Relaxed structures from a DFT study of OBO adsorbed on Mo(321)

They can include metastable forms and reference structures, such as a clean host or a free molecule. Learned potentials proposed many of the starting structures, and made any amorphous part.

A slab (BMo66O2), relaxed in rev-vdW-DF2 with the first 30 atoms held:
69
Lattice="9.9571 0 0 -1.9914 11.1768 0 0 0 22.5" pbc="T T F"
Mo 0 0 6
Mo 7.966 1.863 6
Mo 5.974 3.726 6
Mo 3.983 5.588 6
Mo 1.991 7.451 6
Mo 0 9.314 6
Mo 2.987 0.532 6.841
Mo 0.996 2.395 6.841
Mo 8.961 4.258 6.841
Mo 6.97 6.121 6.841
Mo 4.978 7.983 6.841
Mo 2.987 9.846 6.841
Mo 5.974 1.065 7.683
Mo 3.983 2.927 7.683
Mo 1.991 4.79 7.683
Mo 0 6.653 7.683
Mo 7.966 8.516 7.683
Mo 5.974 10.379 7.683
Mo 8.961 1.597 8.525
Mo 6.97 3.46 8.525
Mo 4.978 5.322 8.525
Mo 2.987 7.185 8.525
Mo 0.996 9.048 8.525
Mo -0.996 10.911 8.525
Mo 3.983 0.266 9.366
Mo 1.991 2.129 9.366
Mo 0 3.992 9.366
Mo 7.966 5.854 9.366
Mo 5.974 7.717 9.366
Mo 3.983 9.58 9.366
Mo 6.991 0.79 10.223
Mo 5.007 2.651 10.223
Mo 3.01 4.508 10.192
Mo 0.993 6.387 10.155
Mo -0.981 8.255 10.218
Mo 6.992 10.111 10.218
Mo 0.043 1.308 11.081
Mo 8.013 3.178 11.081
Mo 6.015 5.039 11.078
Mo 4.036 6.899 11.078
Mo 2.03 8.765 11.066
Mo 0.042 10.623 11.069
Mo 3.03 1.834 11.905
Mo 1.023 3.701 11.912
Mo -0.982 5.594 11.869
Mo 7.01 7.43 11.912
Mo 5.011 9.27 11.932
Mo 3.024 11.135 11.914
Mo 1.953 6.126 12.598
Mo 7.989 0.525 12.763
Mo 6.001 2.384 12.784
Mo 4.004 4.235 12.775
Mo 0.006 7.984 12.756
Mo 7.977 9.843 12.789
Mo 0.975 1.1 13.492
Mo 8.979 2.984 13.489
Mo 6.98 4.83 13.497
Mo 0.981 10.391 13.482
Mo 4.918 6.614 13.566
Mo 2.979 8.513 13.611
Mo 3.951 1.589 14.235
Mo 7.999 7.146 14.231
Mo 5.993 9.048 14.226
Mo 3.978 10.867 14.215
Mo 2.063 3.489 14.256
Mo 0.062 5.402 14.298
B 2.535 6.002 14.783
O 3.425 7.008 15.136
O 1.774 5.154 15.604

A slab (BMo66O2), relaxed in rev-vdW-DF2 with the first 30 atoms held:
69
Lattice="9.9571 0 0 -1.9914 11.1768 0 0 0 22.5" pbc="T T F"
Mo 0 0 6
Mo 7.966 1.863 6
Mo 5.974 3.726 6
Mo 3.983 5.588 6
Mo 1.991 7.451 6
Mo 0 9.314 6
Mo 2.987 0.532 6.841
Mo 0.996 2.395 6.841
Mo 8.961 4.258 6.841
Mo 6.97 6.121 6.841
Mo 4.978 7.983 6.841
Mo 2.987 9.846 6.841
Mo 5.974 1.065 7.683
Mo 3.983 2.927 7.683
Mo 1.991 4.79 7.683
Mo 0 6.653 7.683
Mo 7.966 8.516 7.683
Mo 5.974 10.379 7.683
Mo 8.961 1.597 8.525
Mo 6.97 3.46 8.525
Mo 4.978 5.322 8.525
Mo 2.987 7.185 8.525
Mo 0.996 9.048 8.525
Mo -0.996 10.911 8.525
Mo 3.983 0.266 9.366
Mo 1.991 2.129 9.366
Mo 0 3.992 9.366
Mo 7.966 5.854 9.366
Mo 5.974 7.717 9.366
Mo 3.983 9.58 9.366
Mo 6.984 0.788 10.212
Mo 4.995 2.653 10.214
Mo 3.011 4.513 10.224
Mo 1.019 6.375 10.214
Mo -0.969 8.241 10.218
Mo 6.994 10.112 10.207
Mo 0.038 1.302 11.065
Mo 8.005 3.164 11.067
Mo 6.018 5.033 11.07
Mo 4.029 6.894 11.08
Mo 2.041 8.752 11.083
Mo 0.045 10.619 11.066
Mo 3.005 1.837 11.923
Mo 1.032 3.702 11.896
Mo -0.972 5.569 11.902
Mo 7.02 7.441 11.89
Mo 5.015 9.281 11.913
Mo 3.023 11.16 11.894
Mo 1.96 6.093 12.739
Mo 7.991 0.516 12.755
Mo 5.997 2.378 12.774
Mo 4.008 4.231 12.793
Mo 0.014 7.976 12.759
Mo 7.996 9.838 12.772
Mo 0.947 1.073 13.489
Mo 8.974 2.92 13.483
Mo 6.951 4.797 13.472
Mo 4.962 6.604 13.528
Mo 0.979 10.375 13.488
Mo 2.983 8.592 13.551
Mo 3.945 1.532 14.219
Mo -0.086 5.282 14.208
Mo 7.917 7.184 14.212
Mo 5.999 9.055 14.22
Mo 3.978 10.875 14.227
Mo 2.022 3.457 14.346
O 3.151 6.858 14.75
B 3.249 5.444 14.805
O 2.734 4.65 15.791

A slab (BMo66O2), relaxed in rev-vdW-DF2 with the first 30 atoms held:
69
Lattice="9.9571 0 0 -1.9914 11.1768 0 0 0 22.5" pbc="T T F"
Mo 0 0 6
Mo 7.966 1.863 6
Mo 5.974 3.726 6
Mo 3.983 5.588 6
Mo 1.991 7.451 6
Mo 0 9.314 6
Mo 2.987 0.532 6.841
Mo 0.996 2.395 6.841
Mo 8.961 4.258 6.841
Mo 6.97 6.121 6.841
Mo 4.978 7.983 6.841
Mo 2.987 9.846 6.841
Mo 5.974 1.065 7.683
Mo 3.983 2.927 7.683
Mo 1.991 4.79 7.683
Mo 0 6.653 7.683
Mo 7.966 8.516 7.683
Mo 5.974 10.379 7.683
Mo 8.961 1.597 8.525
Mo 6.97 3.46 8.525
Mo 4.978 5.322 8.525
Mo 2.987 7.185 8.525
Mo 0.996 9.048 8.525
Mo -0.996 10.911 8.525
Mo 3.983 0.266 9.366
Mo 1.991 2.129 9.366
Mo 0 3.992 9.366
Mo 7.966 5.854 9.366
Mo 5.974 7.717 9.366
Mo 3.983 9.58 9.366
Mo 6.992 0.79 10.207
Mo 4.994 2.658 10.209
Mo 3.003 4.522 10.216
Mo 1.012 6.39 10.233
Mo -0.976 8.232 10.226
Mo 6.975 10.105 10.16
Mo 0.043 1.304 11.061
Mo 7.999 3.166 11.059
Mo 6.005 5.027 11.071
Mo 4.023 6.897 11.068
Mo 2.023 8.77 11.097
Mo 0.062 10.613 11.073
Mo 3.024 1.839 11.901
Mo 1.027 3.699 11.909
Mo -0.953 5.558 11.907
Mo 6.994 7.415 11.914
Mo 5.002 9.311 11.877
Mo 3.034 11.172 11.907
Mo 7.955 9.841 12.665
Mo 7.977 0.503 12.763
Mo 5.991 2.374 12.759
Mo 3.988 4.245 12.762
Mo 2.019 6.106 12.789
Mo 0.06 7.962 12.86
Mo 0.951 1.061 13.49
Mo 8.926 2.95 13.475
Mo 6.918 4.763 13.499
Mo 4.988 6.704 13.482
Mo 3.074 8.54 13.473
Mo 0.953 10.454 13.576
Mo 3.966 1.577 14.216
Mo 1.953 3.413 14.212
Mo 4.049 10.869 14.237
Mo -0.063 5.258 14.254
Mo 7.934 7.032 14.252
Mo 6.047 9.106 14.325
B -1.177 9.304 14.737
O 0.18 9.081 14.939
O 7.77 8.751 15.564
